Relaxed surfaces of Li2PdAu (Fm-3m)

Miller indices refer to the conventional cell with roughly a = 6.1 Å. A slab's termination, or an adsorbate's site, needn't be the most stable one. Unless it was free, the lattice is the bulk crystal's, which may come from another functional.

A (110) slab (4 Au, 8 Li and 4 Pd atoms), relaxed in RPBE:
16
Lattice="4.3634 0 0 0 6.1707 0 0 0 20.825" pbc="T T F"
Li 2.182 1.529 6.893
Li 2.182 4.641 6.893
Pd 0 0 7.309
Au 0 3.085 7.257
Au 2.182 0 9.219
Pd 2.182 3.085 9.209
Li 0 1.542 9.41
Li 0 4.628 9.41
Li 2.182 1.543 11.415
Li 2.182 4.628 11.415
Pd 0 0 11.616
Au 0 3.085 11.606
Pd 2.182 3.085 13.516
Au 2.182 0 13.568
Li 0 1.556 13.932
Li 0 4.615 13.932

A (110) slab with H added as an adsorbate (8 Au, 1 H, 16 Li and 8 Pd atoms), relaxed in RPBE with the first 16 atoms held:
33
Lattice="4.3634 6.1707 0 -4.3634 6.1707 0 0 0 20.825" pbc="T T F"
Li -2.182 4.641 5.643
Li 2.182 4.641 5.643
Li -2.182 7.7 5.643
Li 2.182 7.7 5.643
Au 0 3.085 6.007
Au 0 9.256 6.007
Pd 0 0 6.059
Pd 0 6.171 6.059
Pd -2.182 3.085 7.959
Pd 2.182 3.085 7.959
Au -2.182 6.171 7.969
Au 2.182 6.171 7.969
Li 0 1.542 8.16
Li 0 4.628 8.16
Li 0 7.713 8.16
Li 0 10.799 8.16
Li -1.923 4.611 10.151
Li 2.447 4.661 10.182
Li -1.916 7.681 10.182
Li 2.441 7.731 10.151
Au 0.289 3.085 10.33
Pd -4.055 6.176 10.375
Pd 0.308 6.166 10.375
Au 0.254 9.256 10.368
Pd -1.851 3.085 12.277
Au -1.789 6.035 12.303
Au 2.575 6.306 12.303
Pd -1.762 9.256 12.305
Li 0.465 1.622 12.748
Li 0.465 4.548 12.748
Li 0.321 7.711 12.705
Li 0.321 10.801 12.705
H 1.53 3.085 13.576

A (110) slab with H added as an adsorbate (8 Au, 1 H, 16 Li and 8 Pd atoms), relaxed in RPBE with the first 16 atoms held:
33
Lattice="4.3634 6.1707 0 -4.3634 6.1707 0 0 0 20.825" pbc="T T F"
Li -2.182 4.641 5.643
Li 2.182 4.641 5.643
Li -2.182 7.7 5.643
Li 2.182 7.7 5.643
Au 0 3.085 6.007
Au 0 9.256 6.007
Pd 0 0 6.059
Pd 0 6.171 6.059
Pd -2.182 3.085 7.959
Pd 2.182 3.085 7.959
Au -2.182 6.171 7.969
Au 2.182 6.171 7.969
Li 0 1.542 8.16
Li 0 4.628 8.16
Li 0 7.713 8.16
Li 0 10.799 8.16
Li 2.182 4.621 10.138
Li -2.182 7.731 10.145
Li 2.182 7.692 10.123
Li -2.182 4.646 10.246
Pd 0.003 0.019 10.369
Au -0.011 3.089 10.352
Pd -0.003 6.19 10.369
Au 0.011 9.26 10.352
Au 2.182 6.122 12.277
Pd 2.182 9.106 12.332
Pd -2.182 9.244 12.252
Au -2.182 6.354 12.396
Li -0.019 1.57 12.725
Li -0.073 4.609 12.672
Li 0.019 7.74 12.725
Li 0.073 10.779 12.672
H -2.182 4.541 12.995

A (110) slab (8 Au, 16 Li and 8 Pd atoms), relaxed in RPBE with the first 16 atoms held:
32
Lattice="4.3634 6.1707 0 -4.3634 6.1707 0 0 0 20.825" pbc="T T F"
Li -2.182 4.641 5.643
Li 2.182 4.641 5.643
Li -2.182 7.7 5.643
Li 2.182 7.7 5.643
Au 0 3.085 6.007
Au 0 9.256 6.007
Pd 0 0 6.059
Pd 0 6.171 6.059
Pd -2.182 3.085 7.959
Pd 2.182 3.085 7.959
Au -2.182 6.171 7.969
Au 2.182 6.171 7.969
Li 0 1.542 8.16
Li 0 4.628 8.16
Li 0 7.713 8.16
Li 0 10.799 8.16
Li -2.234 4.629 10.159
Li 2.13 4.628 10.158
Li -2.234 7.713 10.158
Li 2.13 7.713 10.159
Au -0.056 3.085 10.352
Pd -0.061 6.171 10.36
Pd 4.303 6.171 10.36
Au -0.056 9.256 10.353
Pd 2.129 3.085 12.259
Au -2.234 6.171 12.299
Au 2.13 6.171 12.299
Pd 2.129 9.256 12.257
Li -0.048 1.556 12.663
Li -0.048 4.614 12.663
Li -0.048 7.727 12.664
Li -0.048 10.786 12.664

A (110) slab with CO added as an adsorbate (8 Au, 1 C, 16 Li, 1 O and 8 Pd atoms), relaxed in RPBE with the first 16 atoms held:
34
Lattice="4.3634 6.1707 0 -4.3634 6.1707 0 0 0 20.825" pbc="T T F"
Li -2.182 4.641 5.643
Li 2.182 4.641 5.643
Li -2.182 7.7 5.643
Li 2.182 7.7 5.643
Au 0 3.085 6.007
Au 0 9.256 6.007
Pd 0 0 6.059
Pd 0 6.171 6.059
Pd -2.182 3.085 7.959
Pd 2.182 3.085 7.959
Au -2.182 6.171 7.969
Au 2.182 6.171 7.969
Li 0 1.542 8.16
Li 0 4.628 8.16
Li 0 7.713 8.16
Li 0 10.799 8.16
Li 2.158 4.591 10.137
Li -2.205 4.669 10.148
Li -2.205 7.75 10.137
Li 2.158 7.673 10.148
Au -0.102 3.085 10.402
Pd -0.025 6.17 10.373
Pd 4.338 6.171 10.373
Au 0.045 9.256 10.391
Pd 2.156 3.085 12.255
Au 2.158 6.05 12.282
Au -2.206 6.292 12.282
Pd 2.156 9.257 12.453
Li -0.054 1.543 12.699
Li -0.053 4.627 12.698
Li 0.008 7.717 12.69
Li 0.008 10.795 12.691
C 2.098 9.257 14.349
O 2.075 9.258 15.513

A (110) slab with CO added as an adsorbate (8 Au, 1 C, 16 Li, 1 O and 8 Pd atoms), relaxed in RPBE with the first 16 atoms held:
34
Lattice="4.3634 6.1707 0 -4.3634 6.1707 0 0 0 20.825" pbc="T T F"
Li -2.182 4.641 5.643
Li 2.182 4.641 5.643
Li -2.182 7.7 5.643
Li 2.182 7.7 5.643
Au 0 3.085 6.007
Au 0 9.256 6.007
Pd 0 0 6.059
Pd 0 6.171 6.059
Pd -2.182 3.085 7.959
Pd 2.182 3.085 7.959
Au -2.182 6.171 7.969
Au 2.182 6.171 7.969
Li 0 1.542 8.16
Li 0 4.628 8.16
Li 0 7.713 8.16
Li 0 10.799 8.16
Li -2.173 4.6 10.209
Li 2.173 4.6 10.209
Li -2.19 7.742 10.209
Li 2.19 7.742 10.209
Au 0 3.085 10.254
Pd 0 6.253 10.3
Pd 0 12.259 10.3
Au 0 9.256 10.452
Au -2.182 6.171 12.302
Au 2.182 6.171 12.302
Li 0 1.322 12.451
Li 0 4.849 12.451
Pd -1.821 3.085 12.566
Pd 1.821 3.085 12.566
Li 0 7.774 12.681
Li 0 10.738 12.681
C 0 3.085 13.767
O 0 3.085 14.953

A (110) slab with CO added as an adsorbate (8 Au, 1 C, 16 Li, 1 O and 8 Pd atoms), relaxed in RPBE with the first 16 atoms held:
34
Lattice="4.3634 6.1707 0 -4.3634 6.1707 0 0 0 20.825" pbc="T T F"
Li -2.182 4.641 5.643
Li 2.182 4.641 5.643
Li -2.182 7.7 5.643
Li 2.182 7.7 5.643
Au 0 3.085 6.007
Au 0 9.256 6.007
Pd 0 0 6.059
Pd 0 6.171 6.059
Pd -2.182 3.085 7.959
Pd 2.182 3.085 7.959
Au -2.182 6.171 7.969
Au 2.182 6.171 7.969
Li 0 1.542 8.16
Li 0 4.628 8.16
Li 0 7.713 8.16
Li 0 10.799 8.16
Au -0.218 3.046 10.173
Li -2.382 4.606 10.237
Li -2.415 7.711 10.246
Li 1.95 7.738 10.24
Li 1.912 4.638 10.342
Pd -0.251 6.232 10.26
Pd 4.038 6.188 10.408
Au -0.21 9.269 10.43
Au -2.669 6.084 12.341
Pd -0.297 4.602 12.464
Au 1.838 6.354 12.543
Li -0.238 1.768 12.59
Li -0.477 7.585 12.57
Pd 1.749 9.247 12.701
Li -0.534 10.804 12.66
C -1.19 3.712 13.993
Li 0.49 5.158 14.738
O -1.017 3.811 15.199
